Relaxed surfaces of DyIrGe2 (Immm)

Miller indices refer to the conventional cell with roughly a = 4.2 Å, b = 8.8 Å, c = 16.0 Å. A slab's termination, or an adsorbate's site, needn't be the most stable one. Unless it was free, the lattice is the bulk crystal's, which may come from another functional.

A (001) slab (8 Dy, 16 Ge and 8 Ir atoms), relaxed in RPBE:
32
Lattice="8.6336 0 0 0 8.9657 0 0 0 23.4627" pbc="T T F"
Dy 0.083 2.062 8.141
Dy 0.083 6.903 8.141
Ge 6.663 0 8.834
Ge 2.054 0 8.899
Ge 6.968 4.483 8.973
Ge 1.812 4.483 9.076
Ir 6.528 2.231 10.022
Ir 6.528 6.735 10.022
Ir 2.169 2.207 10.107
Ir 2.169 6.759 10.107
Ge 4.334 3.143 10.793
Ge 4.334 5.823 10.793
Dy 4.307 0 10.886
Ge 0.037 3.1 11.019
Ge 0.037 5.865 11.019
Dy 0.029 0 11.138
Dy 6.446 4.483 12.325
Ge 6.438 1.383 12.444
Ge 6.438 7.583 12.444
Dy 2.168 4.483 12.577
Ge 2.141 1.34 12.67
Ge 2.141 7.626 12.67
Ir 4.307 2.276 13.356
Ir 8.581 2.252 13.441
Ir 4.307 6.689 13.356
Ir 8.581 6.714 13.441
Ge 4.663 0 14.387
Ge 8.141 0 14.49
Ge 4.422 4.483 14.563
Ge 8.446 4.483 14.628
Dy 6.392 2.42 15.322
Dy 6.392 6.545 15.322

A (001) slab with H added as an adsorbate (8 Dy, 16 Ge, 1 H and 8 Ir atoms), relaxed in RPBE with the first 16 atoms held:
33
Lattice="8.6336 0 0 0 8.9657 0 0 0 23.4627" pbc="T T F"
Dy 0.083 2.062 6.891
Dy 0.083 6.903 6.891
Ge 2.054 0 7.649
Ge 6.663 0 7.584
Ge 6.968 4.483 7.723
Ge 1.812 4.483 7.826
Ir 6.528 2.231 8.772
Ir 6.528 6.735 8.772
Ir 2.169 2.207 8.857
Ir 2.169 6.759 8.857
Ge 4.334 3.143 9.543
Ge 4.334 5.823 9.543
Dy 4.307 0 9.636
Ge 0.037 3.1 9.769
Ge 0.037 5.865 9.769
Dy 0.029 0 9.888
Dy 6.449 4.483 11.09
Ge 6.441 1.408 11.224
Dy 2.186 4.483 11.245
Ge 6.44 7.557 11.224
Ge 2.153 1.334 11.415
Ge 2.153 7.632 11.415
Ir 4.304 2.268 12.109
Ir 4.303 6.698 12.109
Ir 8.602 2.239 12.179
Ir 8.602 6.727 12.179
Ge 4.736 0 13.127
Ge 8.096 0 13.229
Ge 4.374 4.483 13.207
Ge 8.538 4.483 13.247
Dy 6.413 2.671 14.184
Dy 6.413 6.294 14.183
H 6.448 4.483 15.467

A (001) slab with H added as an adsorbate (8 Dy, 16 Ge, 1 H and 8 Ir atoms), relaxed in RPBE with the first 16 atoms held:
33
Lattice="8.6336 0 0 0 8.9657 0 0 0 23.4627" pbc="T T F"
Dy 0.083 2.062 6.891
Dy 0.083 6.903 6.891
Ge 2.054 0 7.649
Ge 6.663 0 7.584
Ge 6.968 4.483 7.723
Ge 1.812 4.483 7.826
Ir 6.528 2.231 8.772
Ir 6.528 6.735 8.772
Ir 2.169 2.207 8.857
Ir 2.169 6.759 8.857
Ge 4.334 3.143 9.543
Ge 4.334 5.823 9.543
Dy 4.307 0 9.636
Ge 0.037 3.1 9.769
Ge 0.037 5.865 9.769
Dy 0.029 0 9.888
Dy 6.437 4.483 11.062
Ge 6.432 1.384 11.199
Ge 6.432 7.582 11.199
Dy 2.222 4.483 11.281
Ge 2.134 1.339 11.42
Ge 2.134 7.626 11.42
Ir 4.306 2.271 12.104
Ir 4.306 6.695 12.104
Ir 8.57 2.242 12.199
Ir 8.57 6.723 12.199
Ge 4.673 0 13.157
Ge 8.088 0 13.256
Ge 4.423 4.483 13.308
Ge 8.535 4.483 13.29
Dy 6.383 2.475 14.094
Dy 6.382 6.491 14.094
H 7.442 4.483 14.755

A (001) slab with H added as an adsorbate (8 Dy, 16 Ge, 1 H and 8 Ir atoms), relaxed in RPBE with the first 16 atoms held:
33
Lattice="8.6336 0 0 0 8.9657 0 0 0 23.4627" pbc="T T F"
Dy 0.083 2.062 6.891
Dy 0.083 6.903 6.891
Ge 2.054 0 7.649
Ge 6.663 0 7.584
Ge 6.968 4.483 7.723
Ge 1.812 4.483 7.826
Ir 6.528 2.231 8.772
Ir 6.528 6.735 8.772
Ir 2.169 2.207 8.857
Ir 2.169 6.759 8.857
Ge 4.334 3.143 9.543
Ge 4.334 5.823 9.543
Dy 4.307 0 9.636
Ge 0.037 3.1 9.769
Ge 0.037 5.865 9.769
Dy 0.029 0 9.888
Dy 6.451 4.479 11.073
Ge 6.449 1.382 11.201
Ge 6.432 7.59 11.194
Ge 2.158 1.3 11.382
Dy 2.147 4.482 11.35
Ge 2.119 7.607 11.416
Ir 4.308 2.269 12.071
Ir 4.288 6.688 12.076
Ir 8.556 6.711 12.198
Ir 0.008 2.265 12.254
Ge 4.634 0.003 13.13
H 1.221 2.945 13.14
Ge 8.111 8.954 13.249
Ge 4.425 4.477 13.296
Ge 8.283 4.552 13.488
Dy 6.351 2.413 14.079
Dy 6.32 6.588 14.092

A (001) slab with CH3 added as an adsorbate (1 C, 8 Dy, 16 Ge, 3 H and 8 Ir atoms), relaxed in RPBE with the first 16 atoms held:
36
Lattice="8.6336 0 0 0 8.9657 0 0 0 23.4627" pbc="T T F"
Dy 0.083 2.062 6.891
Dy 0.083 6.903 6.891
Ge 2.054 0 7.649
Ge 6.663 0 7.584
Ge 6.968 4.483 7.723
Ge 1.812 4.483 7.826
Ir 6.528 2.231 8.772
Ir 6.528 6.735 8.772
Ir 2.169 2.207 8.857
Ir 2.169 6.759 8.857
Ge 4.334 3.143 9.543
Ge 4.334 5.823 9.543
Dy 4.307 0 9.636
Ge 0.037 3.1 9.769
Ge 0.037 5.865 9.769
Dy 0.029 0 9.888
Dy 6.451 4.482 11.085
Ge 6.442 1.415 11.226
Dy 2.184 4.484 11.241
Ge 6.441 7.55 11.224
Ge 2.155 1.333 11.416
Ge 2.155 7.633 11.417
Ir 4.303 2.267 12.112
Ir 4.305 6.699 12.114
Ir 8.604 2.236 12.179
Ir 8.602 6.73 12.179
Ge 4.743 0.001 13.125
Ge 8.094 0.001 13.229
Ge 4.361 4.483 13.191
Ge 8.55 4.483 13.238
Dy 6.417 2.707 14.209
Dy 6.419 6.256 14.198
C 6.422 4.406 16.165
H 5.529 3.911 16.602
H 7.313 3.908 16.602
H 6.425 5.388 16.689

A (001) slab with CH3 added as an adsorbate (1 C, 8 Dy, 16 Ge, 3 H and 8 Ir atoms), relaxed in RPBE with the first 16 atoms held:
36
Lattice="8.6336 0 0 0 8.9657 0 0 0 23.4627" pbc="T T F"
Dy 0.083 2.062 6.891
Dy 0.083 6.903 6.891
Ge 2.054 0 7.649
Ge 6.663 0 7.584
Ge 6.968 4.483 7.723
Ge 1.812 4.483 7.826
Ir 6.528 2.231 8.772
Ir 6.528 6.735 8.772
Ir 2.169 2.207 8.857
Ir 2.169 6.759 8.857
Ge 4.334 3.143 9.543
Ge 4.334 5.823 9.543
Dy 4.307 0 9.636
Ge 0.037 3.1 9.769
Ge 0.037 5.865 9.769
Dy 0.029 0 9.888
Dy 6.437 4.483 11.096
Ge 6.431 1.382 11.187
Ge 6.431 7.584 11.187
Dy 2.206 4.483 11.315
Ge 2.136 1.339 11.414
Ge 2.136 7.627 11.414
Ir 4.307 2.271 12.113
Ir 4.307 6.695 12.113
Ir 8.575 2.234 12.2
Ir 8.575 6.732 12.2
Ge 4.659 0 13.163
Ge 8.126 0 13.239
Ge 4.445 4.483 13.348
Ge 8.477 4.483 13.315
Dy 6.363 2.399 14.071
Dy 6.364 6.568 14.071
C 8.238 4.484 15.439
H 0.65 4.473 15.777
H 7.766 3.598 15.921
H 7.787 5.381 15.918

A (001) slab with CH3 added as an adsorbate (1 C, 8 Dy, 16 Ge, 3 H and 8 Ir atoms), relaxed in RPBE with the first 16 atoms held:
36
Lattice="8.6336 0 0 0 8.9657 0 0 0 23.4627" pbc="T T F"
Dy 0.083 2.062 6.891
Dy 0.083 6.903 6.891
Ge 2.054 0 7.649
Ge 6.663 0 7.584
Ge 6.968 4.483 7.723
Ge 1.812 4.483 7.826
Ir 6.528 2.231 8.772
Ir 6.528 6.735 8.772
Ir 2.169 2.207 8.857
Ir 2.169 6.759 8.857
Ge 4.334 3.143 9.543
Ge 4.334 5.823 9.543
Dy 4.307 0 9.636
Ge 0.037 3.1 9.769
Ge 0.037 5.865 9.769
Dy 0.029 0 9.888
Dy 6.448 4.488 11.083
Ge 6.438 1.388 11.188
Ge 6.44 7.554 11.224
Dy 2.185 4.476 11.299
Ge 2.148 1.345 11.417
Ge 2.152 7.625 11.408
Ir 4.313 2.284 12.114
Ir 4.293 6.677 12.121
Ir 8.584 2.258 12.189
Ir 8.613 6.702 12.19
Ge 4.664 8.951 13.1
Ge 8.156 8.95 13.202
Ge 4.438 4.488 13.289
Ge 8.466 4.49 13.337
Dy 6.409 2.386 14.089
Dy 6.401 6.572 14.333
C 6.324 6.747 16.723
H 5.44 7.299 17.096
H 7.212 7.253 17.148
H 6.283 5.754 17.214
